Relaxed crystal structures

BiIn3Te4 (I4/mmm), relaxed in r2SCAN+rVV10:
{"group": "I4/mmm", "cell": {"a": 6.297, "c": 12.495}, "sites": [["Bi", "2a", 0, 0, 0], ["In", "2b", 0, 0, 0.5], ["In", "4d", 0, 0.5, 0.25], ["Te", "4c", 0, 0.5, 0], ["Te", "4e", 0, 0, 0.2505]]}

YBi2O6 (I4/mmm), relaxed in r2SCAN+rVV10:
{"group": "I4/mmm", "cell": {"a": 3.778, "c": 16.063}, "sites": [["Y", "2a", 0, 0, 0], ["Bi", "4e", 0, 0, 0.3374], ["O", "8g", 0, 0.5, 0.0867], ["O", "4d", 0, 0.5, 0.25]]}

Ce2BiO6 (I4/mmm), relaxed in r2SCAN+rVV10:
{"group": "I4/mmm", "cell": {"a": 3.84, "c": 16.255}, "sites": [["Bi", "2a", 0, 0, 0], ["Ce", "4e", 0, 0, 0.333], ["O", "8g", 0, 0.5, 0.0829], ["O", "4d", 0, 0.5, 0.25]]}

BiW2O7 (I4/mmm), relaxed in r2SCAN+rVV10:
{"group": "I4/mmm", "cell": {"a": 3.825, "c": 16.436}, "sites": [["Bi", "2b", 0, 0, 0.5], ["W", "4e", 0, 0, 0.1365], ["O", "2a", 0, 0, 0], ["O", "8g", 0, 0.5, 0.1106], ["O", "4e", 0, 0, 0.2393]]}

Bi4Cu4O4S5 (I4/mmm), relaxed in r2SCAN+rVV10:
{"group": "I4/mmm", "cell": {"a": 3.804, "c": 39.386}, "sites": [["Bi", "4e", 0, 0, 0.4565], ["Bi", "4e", 0, 0, 0.1088], ["Cu", "8g", 0, 0.5, 0.189], ["S", "2a", 0, 0, 0], ["S", "4e", 0, 0, 0.3498], ["S", "4e", 0, 0, 0.2208], ["O", "8g", 0, 0.5, 0.0761]]}

Ag4Bi4O4S5 (I4/mmm), relaxed in r2SCAN+rVV10:
{"group": "I4/mmm", "cell": {"a": 3.906, "c": 40.415}, "sites": [["Bi", "4e", 0, 0, 0.4578], ["Bi", "4e", 0, 0, 0.1039], ["Ag", "8g", 0, 0.5, 0.1882], ["S", "2a", 0, 0, 0], ["S", "4e", 0, 0, 0.3585], ["S", "4e", 0, 0, 0.2276], ["O", "8g", 0, 0.5, 0.073]]}

Bi3Cu4O4S4 (I4/mmm), relaxed in r2SCAN+rVV10:
{"group": "I4/mmm", "cell": {"a": 3.861, "c": 33.252}, "sites": [["Bi", "2a", 0, 0, 0], ["Bi", "4e", 0, 0, 0.4216], ["Cu", "8g", 0, 0.5, 0.1796], ["S", "4e", 0, 0, 0.1398], ["S", "4e", 0, 0, 0.2832], ["O", "8g", 0, 0.5, 0.0451]]}

Bi2Cu4ThO4S4 (I4/mmm), no spin, relaxed in r2SCAN+rVV10:
{"group": "I4/mmm", "cell": {"a": 3.865, "c": 32.514}, "sites": [["Th", "2a", 0, 0, 0], ["Bi", "4e", 0, 0, 0.4175], ["Cu", "8g", 0, 0.5, 0.1782], ["S", "4e", 0, 0, 0.1324], ["S", "4e", 0, 0, 0.2848], ["O", "8g", 0, 0.5, 0.0435]]}

Bi2Cu4Sb2O4S5 (I4/mmm), relaxed in r2SCAN+rVV10:
{"group": "I4/mmm", "cell": {"a": 3.758, "c": 39.208}, "sites": [["Sb", "4e", 0, 0, 0.4583], ["Bi", "4e", 0, 0, 0.1061], ["Cu", "8g", 0, 0.5, 0.1877], ["S", "2a", 0, 0, 0], ["S", "4e", 0, 0, 0.3521], ["S", "4e", 0, 0, 0.2201], ["O", "8g", 0, 0.5, 0.0726]]}

Bi4Cu8O4S7 (I4/mmm), relaxed in r2SCAN+rVV10:
{"group": "I4/mmm", "cell": {"a": 3.82, "c": 50.343}, "sites": [["Bi", "4e", 0, 0, 0.0902], ["Bi", "4e", 0, 0, 0.3588], ["Cu", "8g", 0, 0.5, 0.0291], ["Cu", "8g", 0, 0.5, 0.2029], ["S", "2a", 0, 0, 0], ["S", "4e", 0, 0, 0.4441], ["S", "4e", 0, 0, 0.1713], ["S", "4e", 0, 0, 0.273], ["O", "8g", 0, 0.5, 0.1147]]}

Bi4Cu4O4S5 (P4/mmm), relaxed in r2SCAN+rVV10:
{"group": "P4/mmm", "cell": {"a": 3.849, "c": 19.389}, "sites": [["Bi", "2h", 0.5, 0.5, 0.0881], ["Bi", "2g", 0, 0, 0.2189], ["Cu", "4i", 0, 0.5, 0.3767], ["S", "1a", 0, 0, 0], ["S", "2h", 0.5, 0.5, 0.3015], ["S", "2g", 0, 0, 0.4381], ["O", "4i", 0, 0.5, 0.1535]]}

Bi4Cu4O4S5 (P2/m), relaxed in r2SCAN+rVV10:
{"group": "P2/m", "cell": {"a": 3.957, "b": 3.866, "c": 18.849, "beta": 90.5}, "sites": [["Bi", "2n", 0.6203, 0.5, 0.0901], ["Bi", "2m", 0.1111, 0, 0.2225], ["Cu", "2m", 0.687, 0, 0.3673], ["Cu", "2n", 0.2889, 0.5, 0.4095], ["S", "1a", 0, 0, 0], ["S", "2n", 0.5661, 0.5, 0.3048], ["S", "2m", 0.1134, 0, 0.4469], ["O", "2n", 0.0852, 0.5, 0.1553], ["O", "2m", 0.5923, 0, 0.1579]]}

Bi4Cu8O4S7 (P2/m), relaxed in r2SCAN+rVV10:
{"group": "P2/m", "cell": {"a": 3.898, "b": 3.874, "c": 24.374, "beta": 91.81}, "sites": [["S", "1e", 0.5, 0.5, 0], ["Cu", "2n", 0.0125, 0.5, 0.0584], ["Cu", "2m", 0.5134, 0, 0.0587], ["S", "2m", 0.0233, 0, 0.1129], ["Bi", "2n", 0.5456, 0.5, 0.1808], ["O", "2n", 0.0503, 0.5, 0.2306], ["O", "2m", 0.5513, 0, 0.2315], ["Bi", "2m", 0.0759, 0, 0.2839], ["S", "2n", 0.548, 0.5, 0.3454], ["Cu", "2m", 0.6689, 0, 0.3977], ["Cu", "2n", 0.2622, 0.5, 0.4245], ["S", "2m", 0.1197, 0, 0.4571]]}

Bi4Cu8O4S7 (I-4m2), relaxed in r2SCAN+rVV10:
{"group": "I-4m2", "cell": {"a": 3.824, "c": 49.859}, "sites": [["S", "2a", 0, 0, 0], ["Cu", "4f", 0, 0.5, 0.0229], ["S", "4e", 0, 0, 0.4504], ["Cu", "4f", 0, 0.5, 0.0784], ["Cu", "4f", 0, 0.5, 0.9248], ["S", "4e", 0, 0, 0.1057], ["Bi", "4e", 0, 0, 0.362], ["O", "4f", 0, 0.5, 0.1636], ["O", "4f", 0, 0.5, 0.8363], ["Bi", "4e", 0, 0, 0.1893], ["S", "4e", 0, 0, 0.2786], ["Cu", "2c", 0, 0.5, 0.25], ["Cu", "2d", 0, 0.5, 0.75]]}
